Relaxed structures from a DFT study of Cu(acac)2 adsorbed on Al-terminated θ-CuAl2(001) precovered with 1.6 acac per nm²

They can include metastable forms and reference structures, such as a clean host or a free molecule. Learned potentials proposed many of the starting structures, and made any amorphous part.

A slab (Al80C25Cu31H35O10, net moment 0.9 μB), relaxed in rev-vdW-DF2 with the first 60 atoms held:
181
Lattice="13.5152 0 0 0 13.5152 0 0 0 32.5" pbc="T T F"
Al 2.275 0.068 6
Al 5.474 0.428 6
Al 13.447 2.275 6
Al 3.131 2.635 6
Al 7.681 2.771 6
Al 10.88 3.131 6
Al 5.338 4.978 6
Al 8.537 5.338 6
Al 13.087 5.474 6
Al 2.771 5.834 6
Al 10.744 7.681 6
Al 0.428 8.041 6
Al 4.978 8.177 6
Al 8.177 8.537 6
Al 2.635 10.384 6
Al 5.834 10.744 6
Al 10.384 10.88 6
Al 0.068 11.24 6
Al 8.041 13.087 6
Al 11.24 13.447 6
Cu 0 0 7.218
Cu 9.461 1.352 7.218
Cu 5.406 2.703 7.218
Cu 1.352 4.055 7.218
Cu 10.812 5.406 7.218
Cu 6.758 6.758 7.218
Cu 2.703 8.109 7.218
Cu 12.164 9.461 7.218
Cu 8.109 10.812 7.218
Cu 4.055 12.164 7.218
Al 3.987 0.924 8.435
Al 7.186 1.284 8.435
Al 11.736 1.419 8.435
Al 1.419 1.779 8.435
Al 9.393 3.627 8.435
Al 12.591 3.987 8.435
Al 3.627 4.122 8.435
Al 6.826 4.482 8.435
Al 1.284 6.33 8.435
Al 4.482 6.69 8.435
Al 9.033 6.826 8.435
Al 12.232 7.186 8.435
Al 6.69 9.033 8.435
Al 9.889 9.393 8.435
Al 0.924 9.529 8.435
Al 4.122 9.889 8.435
Al 12.096 11.736 8.435
Al 1.779 12.096 8.435
Al 6.33 12.232 8.435
Al 9.529 12.591 8.435
Cu 0 0 9.653
Cu 9.461 1.352 9.653
Cu 5.406 2.703 9.653
Cu 1.352 4.055 9.653
Cu 10.812 5.406 9.653
Cu 6.758 6.758 9.653
Cu 2.703 8.109 9.653
Cu 12.164 9.461 9.653
Cu 8.109 10.812 9.653
Cu 4.055 12.164 9.653
Al 10.407 10.955 10.715
Al 2.297 0.085 10.763
Al 13.441 2.269 10.849
Al 7.701 2.785 10.756
Al 10.897 3.119 10.809
Al 5.313 4.986 10.804
Al 8.544 5.309 10.768
Al 2.785 5.828 10.788
Al 10.679 7.71 10.832
Al 0.408 7.97 10.758
Al 5.016 8.161 10.815
Al 2.568 10.44 10.779
Al 5.855 10.737 10.809
Al 5.446 0.437 10.919
Al 3.154 2.636 10.854
Al 13.084 5.419 10.856
Al 0.026 11.272 10.902
Al 8.004 13.1 10.854
Al 11.289 13.474 10.906
Al 8.099 8.564 10.962
Cu 0.039 0.006 12.087
Cu 10.81 5.425 12.149
Cu 6.77 6.725 12.079
Cu 2.725 8.088 12.128
Cu 12.195 9.461 12.124
Cu 8.083 10.808 12.123
Cu 4.084 12.169 12.135
Cu 9.515 1.297 12.185
Cu 5.373 2.705 12.157
Cu 1.374 4.036 12.151
Al 4.272 9.827 12.841
Al 7.229 1.334 13.029
Al 1.636 1.725 13.033
Al 6.917 4.451 13.035
Al 12.383 7.143 13.034
Al 0.999 9.593 12.959
Al 9.71 12.439 13.017
Al 9.41 3.599 13.114
Al 12.525 3.797 13.062
Al 3.706 4.435 13.057
Al 1.342 6.311 13.14
Al 8.986 6.767 13.1
Al 9.96 9.522 13.057
Al 6.344 12.014 13.304
Al 1.902 12.418 13.266
Al 4.111 0.841 13.448
Al 11.778 1.273 13.401
Al 4.669 6.949 13.389
Al 12.212 11.724 13.442
Al 6.608 9.237 14.023
O 9.368 8.198 14.243
O 1.284 10.933 14.229
O 6.656 0.08 14.279
O 5.587 7.722 14.922
O 6.215 10.996 14.888
O 12.068 0.393 14.97
C 0.004 11.383 14.996
C 5.403 0.429 15.055
C 8.205 8.614 15.15
H 6.017 2.502 15.358
H 12.985 9.306 15.435
H 9.169 10.53 15.586
C 13.182 0.267 15.708
C 0.395 12.628 15.712
H 5.358 5.16 15.802
C 6.422 7.022 15.768
C 5.302 11.475 15.82
H 0.191 2.34 15.856
C 7.717 7.402 15.867
C 4.956 12.782 15.867
C 5.74 1.614 15.95
C 13.208 10.251 15.961
C 8.804 9.63 16.113
H 4.159 9.681 16.12
H 1.242 12.564 16.41
C 0.047 1.468 16.519
C 5.786 5.895 16.507
H 6.573 1.37 16.634
H 4.862 1.884 16.558
H 8.372 6.878 16.574
H 12.32 10.518 16.556
H 4.214 13.045 16.626
H 9.647 9.189 16.677
H 0.535 10.075 16.656
C 4.729 10.421 16.71
H 8.042 9.967 16.832
H 0.967 1.299 17.092
H 4.948 6.264 17.122
H 12.746 1.73 17.21
H 6.512 5.386 17.155
H 5.529 9.867 17.231
H 4.061 10.861 17.461
H 6.096 12.957 18.698
H 6.992 11.541 19.32
C 6.259 12.315 19.578
H 5.295 11.843 19.818
C 6.703 13.159 20.749
H 8.581 12.142 20.904
O 5.861 0.527 21.129
H 2.3 3.741 21.273
C 7.962 12.931 21.326
O 4.305 2.381 22.245
C 8.472 0.141 22.415
C 2.304 3.615 22.366
H 10.292 12.462 22.448
Cu 6.105 1.765 22.603
H 1.677 2.739 22.591
H 10.503 0.686 22.818
C 3.715 3.349 22.834
H 1.867 4.501 22.84
C 9.846 13.329 22.95
O 7.87 1.091 23.021
C 4.267 4.142 23.853
O 6.397 3.08 23.992
H 9.78 13.137 24.03
H 3.653 4.938 24.27
C 5.56 3.967 24.371
H 6.985 5.36 25.156
C 6.051 4.874 25.474
H 5.314 5.639 25.745
H 6.29 4.269 26.361

A slab (Al80C15Cu30H21O6), relaxed in rev-vdW-DF2 with the first 60 atoms held:
152
Lattice="13.5152 0 0 0 13.5152 0 0 0 27.5" pbc="T T F"
Al 2.275 0.068 6
Al 5.474 0.428 6
Al 13.447 2.275 6
Al 3.131 2.635 6
Al 7.681 2.771 6
Al 10.88 3.131 6
Al 5.338 4.978 6
Al 8.537 5.338 6
Al 13.087 5.474 6
Al 2.771 5.834 6
Al 10.744 7.681 6
Al 0.428 8.041 6
Al 4.978 8.177 6
Al 8.177 8.537 6
Al 2.635 10.384 6
Al 5.834 10.744 6
Al 10.384 10.88 6
Al 0.068 11.24 6
Al 8.041 13.087 6
Al 11.24 13.447 6
Cu 0 0 7.218
Cu 9.461 1.352 7.218
Cu 5.406 2.703 7.218
Cu 1.352 4.055 7.218
Cu 10.812 5.406 7.218
Cu 6.758 6.758 7.218
Cu 2.703 8.109 7.218
Cu 12.164 9.461 7.218
Cu 8.109 10.812 7.218
Cu 4.055 12.164 7.218
Al 3.987 0.924 8.435
Al 7.186 1.284 8.435
Al 11.736 1.419 8.435
Al 1.419 1.779 8.435
Al 9.393 3.627 8.435
Al 12.591 3.987 8.435
Al 3.627 4.122 8.435
Al 6.826 4.482 8.435
Al 1.284 6.33 8.435
Al 4.482 6.69 8.435
Al 9.033 6.826 8.435
Al 12.232 7.186 8.435
Al 6.69 9.033 8.435
Al 9.889 9.393 8.435
Al 0.924 9.529 8.435
Al 4.122 9.889 8.435
Al 12.096 11.736 8.435
Al 1.779 12.096 8.435
Al 6.33 12.232 8.435
Al 9.529 12.591 8.435
Cu 0 0 9.653
Cu 9.461 1.352 9.653
Cu 5.406 2.703 9.653
Cu 1.352 4.055 9.653
Cu 10.812 5.406 9.653
Cu 6.758 6.758 9.653
Cu 2.703 8.109 9.653
Cu 12.164 9.461 9.653
Cu 8.109 10.812 9.653
Cu 4.055 12.164 9.653
Al 5.518 0.403 10.795
Al 10.953 3.116 10.753
Al 8.496 5.278 10.819
Al 13.109 5.493 10.784
Al 2.815 5.843 10.769
Al 10.711 7.704 10.833
Al 0.429 8.03 10.811
Al 4.992 8.239 10.819
Al 2.667 10.419 10.806
Al 10.412 10.922 10.793
Al 0.107 11.241 10.773
Al 8.04 13.108 10.831
Al 2.289 0.062 10.894
Al 13.507 2.259 10.881
Al 3.13 2.62 10.859
Al 7.66 2.715 10.923
Al 5.34 4.968 10.862
Al 8.139 8.555 10.854
Al 5.837 10.772 10.93
Al 11.259 13.46 10.851
Cu 8.149 10.82 12.043
Cu 9.503 1.365 12.145
Cu 5.409 2.686 12.102
Cu 10.751 5.466 12.13
Cu 6.766 6.761 12.129
Cu 2.675 8.202 12.073
Cu 12.155 9.455 12.123
Cu 0.043 13.484 12.088
Cu 1.428 4.028 12.193
Cu 4.086 12.18 12.18
Al 9.355 3.661 13.002
Al 12.535 4.064 13.014
Al 12.415 7.133 13.049
Al 0.874 9.727 13.014
Al 3.956 0.998 13.053
Al 1.44 6.325 13.129
Al 9.026 6.981 13.087
Al 9.891 9.451 13.124
Al 12.061 11.76 13.087
Al 9.537 12.586 13.124
Al 11.818 1.492 13.164
Al 3.741 4.434 13.151
Al 4.519 7.042 13.207
Al 6.436 12.234 13.234
Al 6.564 4.616 13.337
Al 6.633 9.143 13.312
Al 7.205 1.267 13.386
Al 1.087 1.896 13.388
Al 1.799 12.264 13.402
Al 3.471 10.112 13.478
O 2.551 1.252 14.332
O 7.977 3.864 14.286
O 5.289 8.324 14.391
O 6.538 10.719 14.461
O 5.223 4.417 14.639
O 13.246 1.603 14.683
C 7.614 2.559 14.991
C 2.232 13.455 15.057
H 2.747 7.655 15.242
C 4.304 9.202 15.159
H 9.719 2.064 15.261
H 4.364 13.036 15.291
C 13.404 0.731 15.742
C 5.322 3.509 15.677
C 6.395 2.703 15.826
C 6.13 10.756 15.787
C 1.026 0.028 15.915
C 8.807 2.205 15.864
C 3.356 8.283 15.911
C 3.451 13.139 15.903
H 3.217 3.286 16.039
H 11.333 0.293 16.069
C 5.055 10.034 16.129
H 6.961 12.666 16.272
H 8.62 1.257 16.393
H 3.311 12.181 16.424
H 2.659 8.888 16.513
C 12.21 0.661 16.635
H 9 2.993 16.615
C 4.14 3.541 16.59
H 3.92 7.619 16.592
H 3.623 0.415 16.655
H 6.367 2.032 16.69
H 8.006 11.294 16.681
C 6.957 11.632 16.664
H 1.056 12.889 16.792
H 11.95 1.658 17.025
H 4.004 4.551 17.01
H 4.723 10.044 17.17
H 4.254 2.826 17.416
H 12.383 13.495 17.477
H 6.565 11.643 17.689
